Relaxed structures from a DFT study of PH2 adsorbed on Al/Ir-terminated IrAl(110)

They can include metastable forms and reference structures, such as a clean host or a free molecule. Learned potentials proposed many of the starting structures, and made any amorphous part.

A slab (Al32H2Ir32P), relaxed in rev-vdW-DF2 with the first 32 atoms held:
67
Lattice="10.4141 0 0 -3.4714 9.8185 0 0 0 22.5" pbc="T T F"
Ir 0.868 1.227 6
Al 3.471 1.227 6
Ir 6.075 1.227 6
Al 8.678 1.227 6
Al 0 3.682 6
Ir 2.603 3.682 6
Al 5.207 3.682 6
Ir 7.81 3.682 6
Ir -0.868 6.136 6
Al 1.736 6.136 6
Ir 4.339 6.136 6
Al 6.943 6.136 6
Al -1.736 8.591 6
Ir 0.868 8.591 6
Al 3.471 8.591 6
Ir 6.075 8.591 6
Al 0 0 8.126
Ir 2.603 0 8.126
Al 5.207 0 8.126
Ir 7.81 0 8.126
Ir -0.868 2.455 8.126
Al 1.736 2.455 8.126
Ir 4.339 2.455 8.126
Al 6.943 2.455 8.126
Al -1.736 4.909 8.126
Ir 0.868 4.909 8.126
Al 3.471 4.909 8.126
Ir 6.075 4.909 8.126
Ir -2.603 7.364 8.126
Al 0 7.364 8.126
Ir 2.603 7.364 8.126
Al 5.207 7.364 8.126
Ir 6.095 1.203 10.213
Ir 0.848 1.252 10.213
Ir 2.597 3.684 10.2
Ir 7.84 3.671 10.212
Ir -0.863 6.131 10.2
Ir 4.334 6.142 10.2
Ir 0.875 8.588 10.2
Ir 6.045 8.602 10.213
Al 3.471 1.227 10.256
Al 8.678 1.228 10.298
Al 0.01 3.696 10.29
Al 5.2 3.687 10.278
Al 1.736 6.136 10.27
Al 6.943 6.137 10.256
Al -1.729 8.586 10.278
Al 3.461 8.577 10.289
Ir 2.641 0.019 12.273
Ir 4.302 2.435 12.273
Ir 0.879 4.925 12.292
Ir 6.081 4.951 12.273
Ir 2.592 7.348 12.291
Ir 7.804 7.322 12.273
Ir 7.849 0.055 12.416
Ir 9.507 2.4 12.417
Al 6.84 2.528 12.391
Al -3.368 9.746 12.392
Al 1.711 2.455 12.541
Al -1.727 4.886 12.54
Al 3.49 4.896 12.523
Al -0.019 7.377 12.523
Al 5.198 7.387 12.54
Al 1.76 9.817 12.54
P 8.678 1.226 14.24
H 9.553 0.604 15.178
H 7.802 1.843 15.181

A slab (Al32H2Ir32P), relaxed in rev-vdW-DF2 with the first 32 atoms held:
67
Lattice="10.4141 0 0 -3.4714 9.8185 0 0 0 22.5" pbc="T T F"
Ir 0.868 1.227 6
Al 3.471 1.227 6
Ir 6.075 1.227 6
Al 8.678 1.227 6
Al 0 3.682 6
Ir 2.603 3.682 6
Al 5.207 3.682 6
Ir 7.81 3.682 6
Ir -0.868 6.136 6
Al 1.736 6.136 6
Ir 4.339 6.136 6
Al 6.943 6.136 6
Al -1.736 8.591 6
Ir 0.868 8.591 6
Al 3.471 8.591 6
Ir 6.075 8.591 6
Al 0 0 8.126
Ir 2.603 0 8.126
Al 5.207 0 8.126
Ir 7.81 0 8.126
Ir -0.868 2.455 8.126
Al 1.736 2.455 8.126
Ir 4.339 2.455 8.126
Al 6.943 2.455 8.126
Al -1.736 4.909 8.126
Ir 0.868 4.909 8.126
Al 3.471 4.909 8.126
Ir 6.075 4.909 8.126
Ir -2.603 7.364 8.126
Al 0 7.364 8.126
Ir 2.603 7.364 8.126
Al 5.207 7.364 8.126
Ir 0.873 1.226 10.197
Ir 6.107 1.216 10.232
Ir 2.605 3.681 10.197
Ir 7.806 3.675 10.213
Ir -0.867 6.135 10.194
Ir 4.334 6.139 10.198
Ir 0.868 8.585 10.195
Ir 6.047 8.606 10.204
Al 3.479 1.228 10.262
Al 8.682 1.231 10.297
Al 0.007 3.69 10.267
Al 5.208 3.683 10.279
Al 1.733 6.128 10.267
Al 6.944 6.145 10.257
Al -1.74 8.59 10.273
Al 3.467 8.577 10.281
Ir 2.617 0.004 12.275
Ir 4.34 2.439 12.268
Ir -0.823 2.478 12.264
Ir 0.874 4.91 12.284
Ir 6.083 4.955 12.27
Ir 2.582 7.333 12.275
Ir -2.6 7.353 12.268
Al 1.737 9.798 12.421
Ir 4.433 9.774 12.37
Al 1.755 2.462 12.543
Al -1.718 4.925 12.527
Al 3.477 4.889 12.515
Al -0.018 7.351 12.533
Al 5.213 7.363 12.528
Al -3.417 9.804 12.488
Al 6.918 2.585 12.612
P 7.446 1.044 14.377
H 6.432 0.518 15.228
H 8.512 1.142 15.311
